Relaxed structures: TiSi2 on CdSe(10-10)

The contact is strained to fit the semiconductor's face, in one or more orientations, and the learned potential PET-MAD chose the terminations. DFT then relaxed each cell, with the semiconductor's middle held.

A periodic cell with two interfaces (Cd24Se28Si42Ti26), relaxed in r2SCAN:
120
Lattice="4.3461 7.0889 0 -4.3461 7.0889 0 3.7955 0.3783 40.0743" pbc="T T T"
Se 0 0.879 0.627
Cd 0 3.544 0.627
Se 0 7.968 0.627
Cd 0 10.633 0.627
Se 0 4.424 3.136
Cd 0 7.088 3.136
Cd 4.346 7.089 3.136
Se 0 11.513 3.136
Cd 2.173 3.544 4.391
Se -2.173 7.968 4.391
Se 2.173 7.968 4.391
Cd 2.173 10.633 4.391
Cd 2.275 7.016 6.831
Se 2.193 4.352 6.926
Se 2.037 11.606 6.855
Cd -2.1 7.198 6.988
Cd -0.125 3.521 7.889
Se 4.32 8.02 8.112
Se 0.206 7.811 8.25
Cd 0.019 10.456 8.172
Se 4.007 5.028 10.394
Se -0.518 4.173 10.531
Cd 0.916 6.514 10.73
Se -2.032 7.688 10.702
Cd 3.903 7.945 10.893
Ti 1.907 12.542 11.574
Se 1.07 9.223 11.917
Ti 3.32 5.353 12.767
Ti -0.902 7.943 12.839
Ti 3.244 10.143 12.764
Si 1.163 1.966 13.508
Si 1.185 6.503 13.485
Si 1.094 11.423 13.704
Si -0.996 5.486 13.881
Si 3.43 7.726 13.883
Si -1.029 10.23 14.19
Ti 1.222 8.976 14.643
Ti 1.152 4.269 14.804
Ti 1.221 13.766 14.77
Si 3.368 5.47 15.536
Si 3.337 10.159 15.534
Si -0.947 7.837 15.556
Si 1.201 1.913 16.064
Si 1.206 6.644 16.11
Si 1.199 11.343 16.176
Ti -0.974 5.455 16.796
Ti 3.38 7.803 16.846
Ti 3.364 3.103 16.882
Si 1.188 4.277 17.575
Si 5.553 6.631 17.57
Si 1.201 8.991 17.568
Si 3.371 5.457 18.189
Si -0.985 7.814 18.183
Si 3.375 10.184 18.185
Ti 1.195 1.911 18.896
Ti 1.198 6.639 18.902
Ti 1.192 11.358 18.92
Si 3.362 3.092 19.63
Si -0.975 5.453 19.626
Si 3.374 7.819 19.626
Si 1.201 4.28 20.227
Si 5.537 6.631 20.226
Si 1.196 8.996 20.223
Ti -0.977 7.817 20.949
Ti 3.37 5.454 20.988
Ti 3.37 10.177 20.951
Si 1.201 1.911 21.663
Si 1.199 6.647 21.685
Si 1.197 11.35 21.68
Si 3.387 3.082 22.305
Si -0.981 5.447 22.279
Si 3.367 7.832 22.292
Ti 1.211 4.271 22.971
Ti 5.53 6.641 22.998
Ti 1.204 8.99 23.064
Si -0.968 7.796 23.699
Si 3.37 10.196 23.744
Si 3.364 5.461 23.798
Si 5.544 9.003 24.314
Si 1.175 11.389 24.341
Si 1.212 6.616 24.388
Ti 3.39 3.087 25.112
Ti 3.352 7.841 25.094
Ti 3.354 12.544 25.144
Si 1.14 4.249 25.583
Si 5.545 6.692 25.724
Si 1.213 9.005 26.022
Si -1.032 7.814 26.192
Si 3.394 10.114 26.317
Ti 5.622 9.086 27.026
Ti 1.207 11.463 27.019
Ti 1.011 6.499 27.174
Si 2.797 4.421 27.252
Cd 3.801 6.996 27.923
Se 3.286 12.476 27.979
Ti -0.37 9.121 28.251
Se 4.516 4.223 29.279
Cd 1.219 4.134 29.391
Se 1.468 7.808 29.353
Se 5.996 8.46 29.445
Se 1.616 4.692 31.942
Se 1.748 11.849 31.875
Cd 1.56 7.326 32.012
Cd 6 7.338 32.077
Cd 3.942 3.993 33.134
Se 3.768 8.291 33.143
Se -0.542 8.399 33.185
Cd 3.78 10.958 33.219
Se 3.795 4.802 35.683
Cd -0.551 7.467 35.683
Cd 3.795 7.467 35.683
Se 3.795 11.891 35.683
Cd 1.622 3.922 36.938
Se 1.622 8.347 36.938
Se 5.969 8.347 36.938
Cd 1.622 11.011 36.938
Se 1.622 4.802 39.447
Se 5.969 4.802 39.447
Cd 1.622 7.467 39.447
Cd 5.969 7.467 39.447

A periodic cell with two interfaces (Cd24Se28Si36Ti23), relaxed in r2SCAN:
111
Lattice="4.3461 7.0889 0 -4.3461 7.0889 0 2.1151 0.8223 38.0299" pbc="T T T"
Se 0 0.879 0.627
Cd 0 3.544 0.627
Se 0 7.968 0.627
Cd 0 10.633 0.627
Se 0 4.424 3.137
Cd 0 7.088 3.137
Cd 4.346 7.089 3.137
Se 0 11.513 3.137
Cd 2.173 3.544 4.391
Se -2.173 7.968 4.391
Se 2.173 7.968 4.391
Cd 2.173 10.633 4.391
Se -2.213 4.391 6.915
Se 2.21 4.496 6.865
Cd -2.219 7.076 6.885
Cd 2.32 7.193 6.96
Cd 0.043 3.419 7.891
Cd -0.06 10.379 7.932
Se 0.107 0.875 8.235
Se -0.005 7.782 8.185
Se 0.031 4.644 10.564
Se -0.212 10.858 10.621
Se 2.662 7.334 10.897
Cd -0.184 7.426 10.886
Ti 2.377 5.059 11.823
Cd 2.157 10.031 11.818
Se -2.71 8.55 12.083
Ti -0.632 9.716 12.925
Ti -0.425 4.985 12.958
Ti 3.983 7.467 12.975
Si -0.287 7.328 13.685
Si -0.369 12.162 13.792
Si -0.477 2.698 13.914
Si 1.684 3.894 14.103
Si -2.525 6.165 14.168
Si 1.738 8.555 14.241
Ti -2.571 8.567 14.902
Ti 1.771 6.212 15.023
Ti 1.714 10.919 14.995
Si -0.427 5.019 15.672
Si 3.947 7.397 15.689
Si -0.452 9.742 15.687
Si -0.422 12.114 16.346
Si -0.416 7.375 16.373
Si -0.442 2.666 16.452
Ti 1.748 3.847 16.975
Ti -2.597 6.202 16.979
Ti 1.737 8.563 17.005
Si 1.758 6.198 17.805
Si -2.605 8.57 17.765
Si 1.75 10.93 17.799
Si -0.428 5.017 18.364
Si 3.936 7.384 18.369
Si -0.436 9.759 18.364
Ti -0.42 7.382 19.126
Ti 3.92 9.752 19.16
Ti -0.431 12.114 19.158
Si 1.743 3.841 19.784
Si 1.75 8.566 19.758
Si 1.75 13.297 19.75
Si 1.749 1.479 20.523
Si 1.745 6.207 20.52
Si 1.743 10.928 20.482
Ti -0.438 5.014 21.123
Ti 3.92 7.39 21.127
Ti -0.42 9.756 21.164
Si 3.925 5.034 21.91
Si -0.422 7.379 21.877
Si 3.917 9.746 21.984
Si 1.755 13.303 22.423
Si 1.756 3.854 22.456
Si 1.738 8.546 22.463
Ti 1.735 10.916 23.232
Ti 1.741 1.494 23.324
Ti 1.754 6.207 23.371
Si -0.48 4.979 23.907
Si 3.953 7.413 23.92
Si -0.449 9.783 24.053
Si -0.435 7.348 24.381
Si 4.04 5.012 24.566
Si 3.842 9.786 24.694
Ti 1.787 13.335 25.134
Ti 1.735 3.919 25.23
Ti 1.693 8.526 25.242
Se 1.697 6.268 26.159
Ti -1.1 8.654 26.415
Cd -0.617 4.538 27.027
Cd -0.195 11.901 27.239
Se 2.066 13.854 27.529
Se 1.812 3.085 27.629
Se 1.048 9.369 27.589
Cd 0.07 7.852 29.704
Se -0.099 5.212 29.791
Se 4.19 5.238 29.913
Cd 4.393 7.783 30.347
Se 2.292 1.705 31.131
Cd 1.991 4.359 31.127
Cd 2.102 11.53 31.103
Se 2.145 8.837 31.151
Se 2.115 5.246 33.639
Cd -2.231 7.911 33.639
Cd 2.115 7.911 33.639
Se 2.115 12.335 33.639
Cd -0.058 4.366 34.893
Se -0.058 8.791 34.893
Se 4.288 8.791 34.893
Cd -0.058 11.455 34.893
Se -0.058 5.246 37.403
Se 4.288 5.246 37.403
Cd -0.058 7.911 37.403
Cd 4.288 7.911 37.403

A periodic cell with two interfaces (Cd22Se28Si42Ti23), relaxed in r2SCAN:
115
Lattice="4.3461 7.0889 0 -4.3461 7.0889 0 -0.218 6.5437 39.0906" pbc="T T T"
Se 0 0.879 0.627
Cd 0 3.544 0.627
Se 0 7.968 0.627
Cd 0 10.633 0.627
Se 0 4.424 3.136
Cd 0 7.088 3.136
Se 0 11.513 3.136
Cd 0 14.177 3.136
Se -2.173 7.968 4.391
Se 2.173 7.968 4.391
Cd -2.173 10.633 4.391
Cd 2.173 10.633 4.391
Cd 2.122 7.027 6.862
Cd -1.901 7.101 6.903
Se -2.4 11.462 6.934
Se 2.124 11.546 6.89
Se 0.092 14.861 7.857
Cd -0.123 10.688 8.023
Cd -0.227 3.272 8.112
Se 0.142 8.07 8.267
Cd -0.168 14.244 10.449
Se 2.719 9.521 10.523
Se -0.346 11.607 10.54
Se 0.183 5.7 10.89
Ti 0.593 8.17 10.998
Se -2.07 8.431 11.016
Ti -1.081 11.797 12.914
Si 0.184 4.542 13.002
Ti -1.145 6.976 13.007
Ti 3.106 9.337 12.985
Si -2.661 9.579 13.037
Si 1.675 7.068 13.11
Si 0.207 9.387 13.145
Si 1.857 11.848 13.168
Si 0.281 14.026 13.212
Si -0.41 3.442 15.212
Ti 0.965 5.805 15.152
Si -1.942 5.856 15.231
Ti -3.321 8.235 15.18
Si -0.428 8.192 15.182
Si 2.432 8.178 15.186
Si -1.926 10.619 15.202
Ti 1.031 10.583 15.197
Si -0.386 12.924 15.221
Si -2.565 7.027 17.331
Si 0.223 7.017 17.306
Ti -1.175 9.383 17.303
Si 1.79 9.364 17.312
Si 0.223 11.744 17.328
Ti 3.172 11.736 17.328
Si -2.574 11.75 17.315
Ti -1.178 14.105 17.33
Si 0.207 16.466 17.325
Si -0.366 5.84 19.43
Si -1.971 8.205 19.443
Ti 1.006 8.191 19.433
Ti -3.346 10.556 19.444
Si -0.386 10.564 19.435
Si 2.374 10.552 19.441
Si -1.963 12.918 19.442
Ti 1 12.927 19.447
Si -0.36 15.283 19.451
Si 0.191 4.654 21.539
Si 0.232 9.397 21.535
Ti -1.17 7.013 21.559
Si 1.814 7.024 21.56
Si -2.572 9.37 21.572
Ti 3.166 9.375 21.567
Ti -1.161 11.747 21.567
Si 1.812 11.739 21.559
Si 0.222 14.11 21.594
Si -0.413 8.236 23.628
Si 2.417 8.201 23.734
Si -1.866 10.518 23.663
Ti 0.984 10.566 23.701
Ti -3.291 12.867 23.658
Si -0.442 12.95 23.741
Si 2.397 12.891 23.681
Si -0.394 17.642 23.672
Ti 1.035 15.272 23.764
Si 0.272 7.044 25.573
Si -2.886 11.343 25.637
Si 0.524 11.979 25.744
Ti -1.102 9.379 25.845
Si -0.083 16.454 25.765
Si 1.656 9.427 25.882
Ti 3.2 11.758 25.949
Si 1.894 14.089 25.923
Ti -1.298 14.095 25.989
Se -1.183 11.667 27.35
Ti 0.053 7.323 27.887
Se -2.243 8.282 28.021
Se -0.3 4.983 28.369
Cd 1.894 10.344 28.418
Se -1.918 14.718 28.641
Se -2.405 10.775 30.785
Se 1.817 10.888 31.023
Cd -2.259 13.345 30.97
Cd 1.991 13.457 31.344
Se -0.103 7.368 32.146
Cd -0.18 17.247 32.149
Cd -0.408 10.037 32.239
Se -0.211 14.541 32.211
Cd -0.218 6.543 34.699
Se -0.218 10.968 34.699
Cd -0.218 13.632 34.699
Se -0.218 18.056 34.699
Cd -2.391 10.088 35.954
Cd 1.955 10.088 35.954
Se -2.391 14.512 35.954
Se 1.955 14.512 35.954
Se -2.391 10.968 38.463
Se 1.955 10.968 38.463
Cd -2.391 13.632 38.463
Cd 1.955 13.632 38.463
